Relaxed surfaces of CuGe2P3 (Cc)

Miller indices refer to the conventional cell with roughly a = 6.6 Å, b = 11.5 Å, c = 6.6 Å, beta = 109.2°. A slab's termination, or an adsorbate's site, needn't be the most stable one. Unless it was free, the lattice is the bulk crystal's, which may come from another functional.

A (010) slab with O added as an adsorbate (4 Cu, 8 Ge, 1 O and 12 P atoms), relaxed in r2SCAN with the first 16 atoms held:
25
Lattice="6.5348 0 0 2.1534 6.1854 0 0 0 23.7173" pbc="T T F"
P 4.315 0.747 5.76
P 2.108 3.897 5.759
Ge 4.078 2.925 6.335
Cu 8.436 6.045 6.328
Ge 1.153 3.177 7.722
Ge 3.381 0.123 7.782
P 1.11 0.814 7.765
P 5.466 3.94 7.83
Cu 4.374 3.111 9.612
Ge 6.493 0.108 9.699
P 2.276 3.929 9.659
P 4.322 0.872 9.773
P 5.399 3.965 11.444
Ge 7.57 3.201 11.518
Cu 3.297 0.018 11.606
P 1.199 0.836 11.559
P 4.353 0.856 13.408
Ge 4.478 3.255 13.437
Ge 0.058 0.105 13.515
P 2.18 3.913 13.467
Cu 7.521 2.861 14.998
Ge 5.176 6.022 14.973
P 0.996 0.701 15.539
P 5.576 3.761 15.576
O 4.599 3.323 16.618

A (010) slab with O added as an adsorbate (4 Cu, 8 Ge, 1 O and 12 P atoms), relaxed in r2SCAN with the first 16 atoms held:
25
Lattice="6.5348 0 0 2.1534 6.1854 0 0 0 23.7173" pbc="T T F"
P 4.315 0.747 5.76
P 2.108 3.897 5.759
Ge 4.078 2.925 6.335
Cu 8.436 6.045 6.328
Ge 1.153 3.177 7.722
Ge 3.381 0.123 7.782
P 1.11 0.814 7.765
P 5.466 3.94 7.83
Cu 4.374 3.111 9.612
Ge 6.493 0.108 9.699
P 2.276 3.929 9.659
P 4.322 0.872 9.773
P 5.399 3.965 11.444
Ge 7.57 3.201 11.518
Cu 3.297 0.018 11.606
P 1.199 0.836 11.559
Ge 0.033 0.063 13.431
P 4.369 0.83 13.397
Ge 4.438 3.168 13.381
P 2.163 3.875 13.459
Cu 7.337 2.929 14.929
O 4.088 0.621 14.998
Ge 4.777 5.742 15.187
P 0.77 0.757 15.505
P 5.271 3.597 15.509

A (010) slab with S added as an adsorbate (4 Cu, 8 Ge, 12 P and 1 S atoms), relaxed in r2SCAN with the first 16 atoms held:
25
Lattice="6.5348 0 0 2.1534 6.1854 0 0 0 23.7173" pbc="T T F"
P 4.315 0.747 5.76
P 2.108 3.897 5.759
Ge 4.078 2.925 6.335
Cu 8.436 6.045 6.328
Ge 1.153 3.177 7.722
Ge 3.381 0.123 7.782
P 1.11 0.814 7.765
P 5.466 3.94 7.83
Cu 4.374 3.111 9.612
Ge 6.493 0.108 9.699
P 2.276 3.929 9.659
P 4.322 0.872 9.773
P 5.399 3.965 11.444
Ge 7.57 3.201 11.518
Cu 3.297 0.018 11.606
P 1.199 0.836 11.559
P 4.319 0.796 13.413
Ge 4.456 3.147 13.383
Ge 0.078 0.136 13.533
P 2.179 3.925 13.46
Cu 7.482 2.885 14.991
Ge 3.31 0.517 15.537
P 5.425 3.633 15.476
P 0.966 0.749 15.578
S 4.094 2.54 16.64

A (010) slab with S added as an adsorbate (4 Cu, 8 Ge, 12 P and 1 S atoms), relaxed in r2SCAN with the first 16 atoms held:
25
Lattice="6.5348 0 0 2.1534 6.1854 0 0 0 23.7173" pbc="T T F"
P 4.315 0.747 5.76
P 2.108 3.897 5.759
Ge 4.078 2.925 6.335
Cu 8.436 6.045 6.328
Ge 1.153 3.177 7.722
Ge 3.381 0.123 7.782
P 1.11 0.814 7.765
P 5.466 3.94 7.83
Cu 4.374 3.111 9.612
Ge 6.493 0.108 9.699
P 2.276 3.929 9.659
P 4.322 0.872 9.773
P 5.399 3.965 11.444
Ge 7.57 3.201 11.518
Cu 3.297 0.018 11.606
P 1.199 0.836 11.559
P 4.34 0.802 13.429
Ge 4.433 3.19 13.392
Ge 0.07 0.112 13.521
P 2.158 3.926 13.458
Ge 5.123 5.987 15.005
Cu 1.833 2.807 15.318
P 0.994 0.761 15.542
P 5.337 3.688 15.542
S 3.69 3.169 16.642

A (010) slab with S added as an adsorbate (4 Cu, 8 Ge, 12 P and 1 S atoms), relaxed in r2SCAN with the first 16 atoms held:
25
Lattice="6.5348 0 0 2.1534 6.1854 0 0 0 23.7173" pbc="T T F"
P 4.315 0.747 5.76
P 2.108 3.897 5.759
Ge 4.078 2.925 6.335
Cu 8.436 6.045 6.328
Ge 1.153 3.177 7.722
Ge 3.381 0.123 7.782
P 1.11 0.814 7.765
P 5.466 3.94 7.83
Cu 4.374 3.111 9.612
Ge 6.493 0.108 9.699
P 2.276 3.929 9.659
P 4.322 0.872 9.773
P 5.399 3.965 11.444
Ge 7.57 3.201 11.518
Cu 3.297 0.018 11.606
P 1.199 0.836 11.559
P 4.333 0.806 13.378
Ge 0.065 0.139 13.538
Ge 4.495 3.186 13.476
P 2.207 3.928 13.454
Cu 7.42 2.973 14.934
Ge 3.308 0.081 15.412
P 1.04 0.84 15.503
P 5.466 3.863 15.463
S 4.499 0.985 16.922

A (010) slab (4 Cu, 8 Ge and 12 P atoms), relaxed in r2SCAN with the first 16 atoms held:
24
Lattice="6.5348 0 0 2.1534 6.1854 0 0 0 23.7173" pbc="T T F"
P 4.315 0.747 5.76
P 2.108 3.897 5.759
Ge 4.078 2.925 6.335
Cu 8.436 6.045 6.328
Ge 1.153 3.177 7.722
Ge 3.381 0.123 7.782
P 1.11 0.814 7.765
P 5.466 3.94 7.83
Cu 4.374 3.111 9.612
Ge 6.493 0.108 9.699
P 2.276 3.929 9.659
P 4.322 0.872 9.773
P 5.399 3.965 11.444
Ge 7.57 3.201 11.518
Cu 3.297 0.018 11.606
P 1.199 0.836 11.559
P 4.387 0.847 13.388
Ge 4.458 3.216 13.437
Ge 0.076 0.085 13.496
P 2.187 3.908 13.453
Cu 7.355 2.956 14.887
Ge 5.153 6.02 14.886
P 1.029 0.808 15.458
P 5.388 3.842 15.459

A (010) slab (4 Cu, 8 Ge and 12 P atoms), relaxed in HSE06+D4 with the first 16 atoms held:
24
Lattice="6.5348 0 0 2.1534 6.1854 0 0 0 23.7173" pbc="T T F"
P 4.315 0.747 5.76
P 2.108 3.897 5.759
Ge 4.078 2.925 6.335
Cu 8.436 6.045 6.328
Ge 1.153 3.177 7.722
Ge 3.381 0.123 7.782
P 1.11 0.814 7.765
P 5.466 3.94 7.83
Cu 4.374 3.111 9.612
Ge 6.493 0.108 9.699
P 2.276 3.929 9.659
P 4.322 0.872 9.773
P 5.399 3.965 11.444
Ge 7.57 3.201 11.518
Cu 3.297 0.018 11.606
P 1.199 0.836 11.559
P 4.418 0.867 13.378
Ge 4.466 3.216 13.4
P 2.215 3.923 13.401
Ge 0.08 0.084 13.459
Ge 5.161 6.024 14.813
Cu 7.383 2.97 14.852
P 1.048 0.797 15.406
P 5.391 3.859 15.409

A (010) slab with O added as an adsorbate (4 Cu, 8 Ge, 1 O and 12 P atoms), relaxed in HSE06+D4 with the first 16 atoms held:
25
Lattice="6.5348 0 0 2.1534 6.1854 0 0 0 23.7173" pbc="T T F"
P 4.315 0.747 5.76
P 2.108 3.897 5.759
Ge 4.078 2.925 6.335
Cu 8.436 6.045 6.328
Ge 1.153 3.177 7.722
Ge 3.381 0.123 7.782
P 1.11 0.814 7.765
P 5.466 3.94 7.83
Cu 4.374 3.111 9.612
Ge 6.493 0.108 9.699
P 2.276 3.929 9.659
P 4.322 0.872 9.773
P 5.399 3.965 11.444
Ge 7.57 3.201 11.518
Cu 3.297 0.018 11.606
P 1.199 0.836 11.559
P 4.381 0.872 13.396
Ge 4.47 3.244 13.396
P 2.195 3.923 13.423
Ge 0.063 0.1 13.478
Ge 5.169 6.017 14.889
Cu 1.004 2.873 14.976
P 1.006 0.688 15.489
P 5.543 3.767 15.501
O 4.55 3.356 16.535

A (010) slab with O added as an adsorbate (4 Cu, 8 Ge, 1 O and 12 P atoms), relaxed in HSE06+D4 with the first 16 atoms held:
25
Lattice="6.5348 0 0 2.1534 6.1854 0 0 0 23.7173" pbc="T T F"
P 4.315 0.747 5.76
P 2.108 3.897 5.759
Ge 4.078 2.925 6.335
Cu 8.436 6.045 6.328
Ge 1.153 3.177 7.722
Ge 3.381 0.123 7.782
P 1.11 0.814 7.765
P 5.466 3.94 7.83
Cu 4.374 3.111 9.612
Ge 6.493 0.108 9.699
P 2.276 3.929 9.659
P 4.322 0.872 9.773
P 5.399 3.965 11.444
Ge 7.57 3.201 11.518
Cu 3.297 0.018 11.606
P 1.199 0.836 11.559
Ge 4.44 3.167 13.349
Ge 0.028 0.064 13.395
P 4.381 0.843 13.391
P 2.186 3.893 13.411
Cu 7.356 2.948 14.894
O 4.094 0.631 14.984
Ge 4.788 5.754 15.126
P 0.781 0.745 15.449
P 5.261 3.615 15.459

A (010) slab with S added as an adsorbate (4 Cu, 8 Ge, 12 P and 1 S atoms), relaxed in HSE06+D4 with the first 16 atoms held:
25
Lattice="6.5348 0 0 2.1534 6.1854 0 0 0 23.7173" pbc="T T F"
P 4.315 0.747 5.76
P 2.108 3.897 5.759
Ge 4.078 2.925 6.335
Cu 8.436 6.045 6.328
Ge 1.153 3.177 7.722
Ge 3.381 0.123 7.782
P 1.11 0.814 7.765
P 5.466 3.94 7.83
Cu 4.374 3.111 9.612
Ge 6.493 0.108 9.699
P 2.276 3.929 9.659
P 4.322 0.872 9.773
P 5.399 3.965 11.444
Ge 7.57 3.201 11.518
Cu 3.297 0.018 11.606
P 1.199 0.836 11.559
P 4.35 0.819 13.371
Ge 4.476 3.161 13.357
P 2.206 3.923 13.423
Ge 0.088 0.117 13.5
Cu 7.493 2.884 14.952
Ge 3.258 0.639 15.417
P 5.416 3.653 15.425
P 0.949 0.736 15.557
S 4.08 2.517 16.577

A (010) slab with S added as an adsorbate (4 Cu, 8 Ge, 12 P and 1 S atoms), relaxed in HSE06+D4 with the first 16 atoms held:
25
Lattice="6.5348 0 0 2.1534 6.1854 0 0 0 23.7173" pbc="T T F"
P 4.315 0.747 5.76
P 2.108 3.897 5.759
Ge 4.078 2.925 6.335
Cu 8.436 6.045 6.328
Ge 1.153 3.177 7.722
Ge 3.381 0.123 7.782
P 1.11 0.814 7.765
P 5.466 3.94 7.83
Cu 4.374 3.111 9.612
Ge 6.493 0.108 9.699
P 2.276 3.929 9.659
P 4.322 0.872 9.773
P 5.399 3.965 11.444
Ge 7.57 3.201 11.518
Cu 3.297 0.018 11.606
P 1.199 0.836 11.559
P 4.366 0.822 13.419
Ge 4.432 3.187 13.352
P 2.178 3.941 13.41
Ge 0.071 0.113 13.483
Ge 5.121 5.984 14.921
Cu 1.836 2.824 15.287
P 1.003 0.748 15.49
P 5.373 3.701 15.453
S 3.754 3.182 16.58
